Relaxed crystal structures

BaClF (P4/nmm), relaxed in r2SCAN0:
{"group": "P4/nmm", "origin": 2, "cell": {"a": 4.394, "c": 7.219}, "sites": [["Ba", "2c", 0.25, 0.25, 0.2034], ["Cl", "2c", 0.25, 0.25, 0.6495], ["F", "2a", 0.75, 0.25, 0]]}

BaClF (F-43m), relaxed in r2SCAN0:
{"group": "F-43m", "cell": {"a": 6.869}, "sites": [["Ba", "4a", 0, 0, 0], ["Cl", "4c", 0.25, 0.25, 0.25], ["F", "4d", 0.75, 0.75, 0.75]]}

BaClF (P213), relaxed in r2SCAN0:
{"group": "P2_13", "cell": {"a": 6.885}, "sites": [["Ba", "4a", 0.0586, 0.0586, 0.0586], ["Cl", "4a", 0.3283, 0.3283, 0.3283], ["F", "4a", 0.6546, 0.6546, 0.6546]]}

BaClF (Pnma), relaxed in r2SCAN0:
{"group": "Pnma", "cell": {"a": 7.558, "b": 4.49, "c": 7.947}, "sites": [["Ba", "4c", 0.2936, 0.25, 0.1023], ["F", "4c", 0.147, 0.25, 0.4267], ["Cl", "4c", 0.0056, 0.25, 0.8168]]}

BaClF (P63/mmc), relaxed in r2SCAN0:
{"group": "P6_3/mmc", "cell": {"a": 4.421, "c": 8.507}, "sites": [["Cl", "2a", 0, 0, 0], ["Ba", "2c", "1/3", "2/3", 0.25], ["F", "2d", "1/3", "2/3", 0.75]]}

BaBrCl (Pnma), relaxed in r2SCAN0:
{"group": "Pnma", "cell": {"a": 8.196, "b": 4.83, "c": 9.518}, "sites": [["Ba", "4c", 0.2645, 0.25, 0.1213], ["Cl", "4c", 0.1432, 0.25, 0.4324], ["Br", "4c", 0.029, 0.25, 0.8286]]}
